Relaxed surfaces of YRbU2O8 (R-3m)

Miller indices refer to the conventional cell with roughly a = 3.9 Å, c = 38.6 Å. A slab's termination, or an adsorbate's site, needn't be the most stable one. Unless it was free, the lattice is the bulk crystal's, which may come from another functional.

A (10-14) slab (32 O, 4 Rb, 8 U and 4 Y atoms), relaxed in r2SCAN:
48
Lattice="3.882 0 0 0 13.7447 0 0 0 27.5091" pbc="T T F"
O 0 7.981 7.914
O 1.941 2.335 8.112
O 0 13.537 8.234
O 1.941 10.346 8.354
Rb 0 4.495 8.607
U 1.941 8.4 8.917
U 1.941 0.772 9.092
Y 0 11.455 9.142
O 1.941 6.569 9.33
O 0 1.612 9.936
O 0 9.33 9.917
O 1.941 12.632 9.873
O 1.941 8.656 11.243
O 1.941 1.028 11.367
O 0 3.784 11.461
O 0 11.445 11.46
Rb 1.941 5.77 12.042
U 0 2.061 12.188
U 0 9.414 12.155
Y 1.941 12.599 12.234
O 0 7.665 12.809
O 0 0.083 12.934
O 1.941 10.426 13
O 1.941 2.808 13.078
O 0 9.84 14.431
O 0 2.222 14.509
O 1.941 12.565 14.575
O 1.941 4.983 14.7
Y 0 0.049 15.275
U 1.941 10.587 15.321
U 1.941 3.234 15.354
Rb 0 6.879 15.467
O 1.941 1.204 16.049
O 1.941 8.864 16.048
O 0 11.62 16.142
O 0 3.992 16.266
O 0 0.017 17.636
O 1.941 3.319 17.592
O 1.941 11.036 17.573
O 0 6.079 18.179
Y 1.941 1.193 18.367
U 0 11.876 18.417
U 0 4.249 18.592
Rb 1.941 8.154 18.902
O 0 2.302 19.155
O 1.941 12.856 19.275
O 0 10.313 19.397
O 1.941 4.668 19.595

A (0001) slab (16 O, 2 Rb, 4 U and 2 Y atoms), relaxed in r2SCAN:
24
Lattice="3.882 0 0 0 6.7239 0 0 0 28.8932" pbc="T T F"
Rb 0 0.001 8.329
O 0 2.304 9.648
O 1.941 5.535 9.624
O 0 6.721 11.059
O 1.941 3.366 11.221
U 0 2.254 11.499
U 1.941 5.591 11.51
O 1.941 1.09 12.146
O 0 4.514 12.165
O 0 2.237 13.589
O 1.941 5.607 13.611
Y 1.941 1.121 14.447
Y 0 4.483 14.447
O 0 0.004 15.304
O 1.941 3.358 15.282
O 1.941 1.151 16.747
O 0 4.451 16.728
U 1.941 3.374 17.383
U 0 6.711 17.394
O 1.941 5.599 17.672
O 0 2.244 17.834
O 0 6.661 19.245
O 1.941 3.43 19.269
Rb 0 2.24 20.564

A (11-26) slab (48 O, 6 Rb, 12 U and 6 Y atoms), relaxed in r2SCAN:
72
Lattice="6.7239 0 0 2.2413 13.5608 0 0 0 27.9538" pbc="T T F"
O 6.934 8.389 7.589
O 4.729 9.765 8.397
U 6.777 9.91 8.618
O 2.174 10.51 8.649
Rb 1.12 6.159 8.932
O 6.762 11.829 9.28
O 3.52 7.499 9.434
Y 2.22 12.522 9.649
O 4.352 13.347 9.794
O 6.665 1.213 10.109
U 3.422 9.212 10.14
O 4.003 2.13 10.217
O 7.918 8.746 10.152
O 1.802 3.638 10.338
U 2.078 1.748 10.403
O 5.663 9.798 10.61
Rb 4.377 5.152 10.836
O 3.336 11.129 11.009
Y 5.564 12.004 11.251
O 6.706 6.758 11.486
O 7.826 12.812 11.59
O 4.45 8.159 11.934
O 3.297 0.615 12.037
U 5.531 1.272 12.099
U 6.728 8.519 12.153
O 1.006 1.707 12.335
O 2.211 9.132 12.378
O 5.406 3.093 12.458
O 6.743 10.542 12.817
Rb 1.079 4.582 12.977
Y 2.232 11.334 13.132
O 3.394 6.136 13.32
O 4.453 12.193 13.361
O 0.004 0.013 13.834
O 7.806 7.453 13.858
U 3.382 7.927 13.875
U 2.221 0.633 14.079
O 4.521 1.107 14.096
O 5.599 8.547 14.12
O 2.209 2.424 14.634
O 3.391 9.928 14.593
Y 5.613 10.786 14.822
Rb 4.524 3.978 14.977
O 7.826 11.578 15.137
O 6.921 5.467 15.496
O 4.598 6.853 15.619
O 5.634 12.989 15.576
U 5.599 0.041 15.801
U 6.797 7.288 15.854
O 2.306 7.944 15.917
O 1.153 0.4 16.02
O 6.742 9.308 16.363
O 5.621 1.802 16.467
Y 2.28 10.116 16.703
O 4.508 10.991 16.945
Rb 1.227 3.408 17.118
O 2.181 12.323 17.344
O 3.801 4.922 17.616
U 3.525 6.812 17.551
O 1.601 6.43 17.737
O 5.662 7.347 17.845
U 4.422 12.908 17.814
O 6.651 13.375 17.801
O 3.492 8.774 18.16
Y 5.624 9.599 18.305
O 2.084 1.061 18.519
O 7.806 10.292 18.674
Rb 4.483 2.401 19.021
O 5.671 11.61 19.305
U 7.791 12.21 19.336
O 3.116 12.356 19.557
O 5.393 0.171 20.365

A (11-23) slab (96 O, 12 Rb, 24 U and 12 Y atoms), relaxed in r2SCAN with the first 50 atoms held:
144
Lattice="13.1851 0 0 1.143 13.3991 0 0 0 27.4183" pbc="T T F"
Rb 6.021 5.11 11.789
Rb 6.593 11.81 11.789
O 7.491 2.735 12.038
O 8.062 9.435 12.038
U 9.333 2.578 12.315
O 9.156 4.843 12.259
U 9.904 9.278 12.315
O 9.727 11.542 12.259
O 9.785 0.29 12.411
O 10.356 6.99 12.411
O 11.398 2.402 12.624
O 11.97 9.101 12.624
Y 12.042 0.097 12.749
Y 12.614 6.797 12.749
O 13.258 4.493 12.874
O 13.829 11.192 12.874
O 1.686 6.604 13.088
O 2.258 13.304 13.088
O 2.315 2.052 13.239
U 2.138 4.317 13.184
O 2.887 8.752 13.239
U 2.709 11.016 13.184
O 3.98 4.159 13.46
O 4.551 10.859 13.46
Rb 5.45 1.785 13.709
Rb 6.021 8.484 13.709
O 7.491 6.109 13.958
O 8.062 12.809 13.958
O 8.584 1.517 14.179
U 9.333 5.952 14.234
O 9.156 8.217 14.179
U 9.904 12.652 14.234
O 9.785 3.664 14.331
O 10.356 10.364 14.331
O 11.398 5.776 14.544
O 11.97 12.476 14.544
Y 12.042 3.472 14.669
Y 12.614 10.171 14.669
O 12.686 1.167 14.794
O 13.258 7.867 14.794
O 1.115 3.279 15.008
O 1.686 9.979 15.008
U 1.566 0.991 15.104
U 2.138 7.691 15.104
O 2.315 5.426 15.159
O 2.887 12.126 15.159
O 3.408 0.834 15.38
O 3.98 7.534 15.38
Rb 5.45 5.159 15.629
Rb 6.021 11.858 15.629
Rb 9.263 12.315 6.807
O 11.078 10.302 7.127
O 8.377 1.942 7.594
O 2.731 3.66 7.701
O 3.311 10.486 7.652
O 8.78 9.392 8.001
O 9.702 4.273 8.256
U 9.949 2.382 8.52
U 10.572 9.082 8.467
O 10.384 0.146 8.586
O 10.962 6.765 8.596
O 12.002 2.29 8.842
O 12.594 8.901 8.927
Y 12.629 0.127 9.154
O 0.682 4.685 9.213
Y 13.174 6.773 9.16
O 1.238 11.431 9.199
O 1.774 0.211 9.331
U 2.761 4.508 9.33
O 2.338 6.893 9.327
Rb 6.628 8.436 9.343
U 3.327 11.229 9.33
Rb 6.148 1.854 9.409
O 5.177 10.909 9.549
O 4.613 4.2 9.558
O 8.812 12.53 9.693
O 8.141 6.002 9.968
O 9.016 1.417 10.345
U 9.94 5.855 10.296
O 9.799 8.191 10.336
O 10.942 10.523 10.259
U 10.524 12.658 10.431
O 10.371 3.559 10.519
Y 12.671 3.437 10.714
Y 13.245 10.16 10.662
O 11.947 5.708 10.773
O 12.567 12.501 10.803
O 1.826 3.082 10.975
O 2.373 9.797 10.962
O 13.214 1.141 11.064
O 13.779 7.811 11.074
U 2.124 0.95 11.295
O 4.013 0.959 11.251
O 2.891 5.389 11.338
U 2.675 7.637 11.289
O 4.559 7.661 11.255
O 3.467 12.094 11.344
U 8.796 2.632 16.13
O 8.58 4.88 16.08
U 9.347 9.319 16.123
O 9.147 11.574 16.074
O 6.912 2.608 16.164
O 7.458 9.31 16.167
O 10.877 2.458 16.344
O 9.644 7.187 16.443
O 11.442 9.128 16.355
O 9.097 0.472 16.456
O 12.709 4.561 16.646
O 13.232 11.167 16.615
Y 11.985 6.832 16.704
Y 11.41 0.109 16.756
O 1.1 6.71 16.9
U 2.089 11.01 16.988
O 1.672 2.077 17.082
U 1.53 4.414 17.122
O 2.455 8.851 17.073
O 1.672 13.145 17.16
O 3.33 4.267 17.451
O 3.802 11.138 17.725
O 6.858 6.069 17.86
O 7.436 12.758 17.869
Rb 5.323 8.414 18.009
Rb 4.843 1.833 18.075
O 9.133 3.376 18.092
U 8.71 5.761 18.088
O 9.696 10.057 18.087
U 9.286 12.439 18.089
O 10.789 5.584 18.206
O 11.376 12.237 18.219
Y 11.481 3.495 18.259
Y 12.027 10.141 18.265
O 12.062 1.367 18.492
O 12.654 7.979 18.576
O 0.509 3.504 18.822
O 1.087 10.123 18.833
U 1.522 7.887 18.898
U 0.899 1.187 18.951
O 1.769 5.996 19.162
O 2.691 0.876 19.417
O 8.74 6.609 19.717
O 3.094 8.327 19.825
O 9.303 13.182 19.766
O 1.535 13.366 20.291
Rb 3.35 11.353 20.611

A (01-12) slab (32 O, 4 Rb, 8 U and 4 Y atoms), relaxed in r2SCAN with the first 26 atoms held:
48
Lattice="3.882 0 0 0 13.1851 0 0 0 31.3837" pbc="T T F"
U 1.941 1.566 12.327
U 0 8.761 12.431
O 1.941 3.408 12.645
O 0 10.827 12.787
O 0 1.744 13.495
O 1.941 9.213 13.646
Rb 0 4.878 14.035
Y 1.941 11.471 14.035
O 1.941 0.543 14.425
O 0 8.013 14.576
O 0 12.115 15.284
O 1.941 6.348 15.426
U 0 0.995 15.64
U 1.941 8.19 15.744
O 0 2.837 15.958
O 1.941 10.255 16.1
O 1.941 1.172 16.808
O 0 8.642 16.959
Rb 1.941 4.307 17.348
Y 0 10.899 17.348
O 0 13.157 17.738
O 1.941 7.441 17.889
O 1.941 11.543 18.597
O 0 5.776 18.739
U 1.941 0.423 18.953
U 0 7.618 19.057
O 0 9.837 8.046
O 1.941 7.829 8.585
U 1.941 9.595 9.068
O 1.941 11.573 9.604
Rb 1.941 5.876 10.443
O 0 9.846 10.446
Y 0 12.049 10.782
O 0 1.238 11.075
O 1.941 8.566 11.276
O 1.941 12.752 12.025
O 0 6.888 12.095
O 1.941 2.297 19.289
O 0 9.618 19.359
O 0 0.619 20.107
O 1.941 7.947 20.309
Y 1.941 10.321 20.602
Rb 0 3.309 20.941
O 1.941 12.524 20.938
O 0 10.797 21.78
U 0 12.775 22.316
O 0 1.356 22.798
O 1.941 12.533 23.337

A (11-20) slab (48 O, 6 Rb, 12 U and 6 Y atoms), relaxed in r2SCAN:
72
Lattice="6.7239 0 0 2.2413 12.9932 0 0 0 25.6051" pbc="T T F"
Rb 4.483 6.497 7.434
O 2.007 4.673 7.631
O 6.958 8.32 7.631
O 6.731 2.269 7.936
O 4.157 3.11 7.87
O 4.809 9.883 7.87
O 2.234 10.724 7.936
O 2.16 0.827 8.106
U 2.147 2.868 8.108
U 6.818 10.125 8.108
O 6.805 12.166 8.106
Y 0 0 8.233
O 5.44 4.849 9.576
O 3.525 8.144 9.576
Rb 1.121 6.497 9.688
U 5.534 2.992 9.766
U 3.431 10.001 9.766
Y 3.362 0 9.917
O 1.016 3.424 9.92
O 7.95 9.569 9.92
O 5.605 0.897 9.961
O 3.294 2.305 9.994
O 5.671 10.689 9.994
O 3.36 12.096 9.961
Rb 4.483 6.497 11.733
O 4.524 3.435 11.758
O 2.214 4.857 11.836
O 6.751 8.136 11.836
O 4.441 9.558 11.758
Y 0 0 11.909
O 2.218 0.861 11.858
O 6.744 2.329 11.898
U 2.227 2.987 11.902
U 6.738 10.006 11.902
O 2.221 10.664 11.898
O 6.747 12.132 11.858
Y 3.362 0 13.696
O 5.58 0.861 13.747
O 3.383 2.329 13.707
U 5.589 2.987 13.703
U 3.376 10.006 13.703
O 5.583 10.664 13.707
O 3.385 12.132 13.747
O 1.162 3.435 13.847
O 5.576 4.857 13.769
O 3.389 8.136 13.769
O 7.803 9.558 13.847
Rb 1.121 6.497 13.872
O 2.243 0.897 15.645
O 6.656 2.305 15.612
O 2.309 10.689 15.612
O 6.722 12.096 15.645
Y 0 0 15.688
O 4.378 3.424 15.685
O 4.588 9.569 15.685
U 2.172 2.992 15.839
U 6.793 10.001 15.839
Rb 4.483 6.497 15.917
O 2.078 4.849 16.029
O 6.887 8.144 16.029
Y 3.362 0 17.372
O 5.522 0.827 17.499
U 5.509 2.868 17.498
U 3.456 10.125 17.498
O 3.443 12.166 17.499
O 3.369 2.269 17.669
O 0.795 3.11 17.735
O 8.171 9.883 17.735
O 5.596 10.724 17.669
O 5.369 4.673 17.974
O 3.596 8.32 17.974
Rb 1.121 6.497 18.171
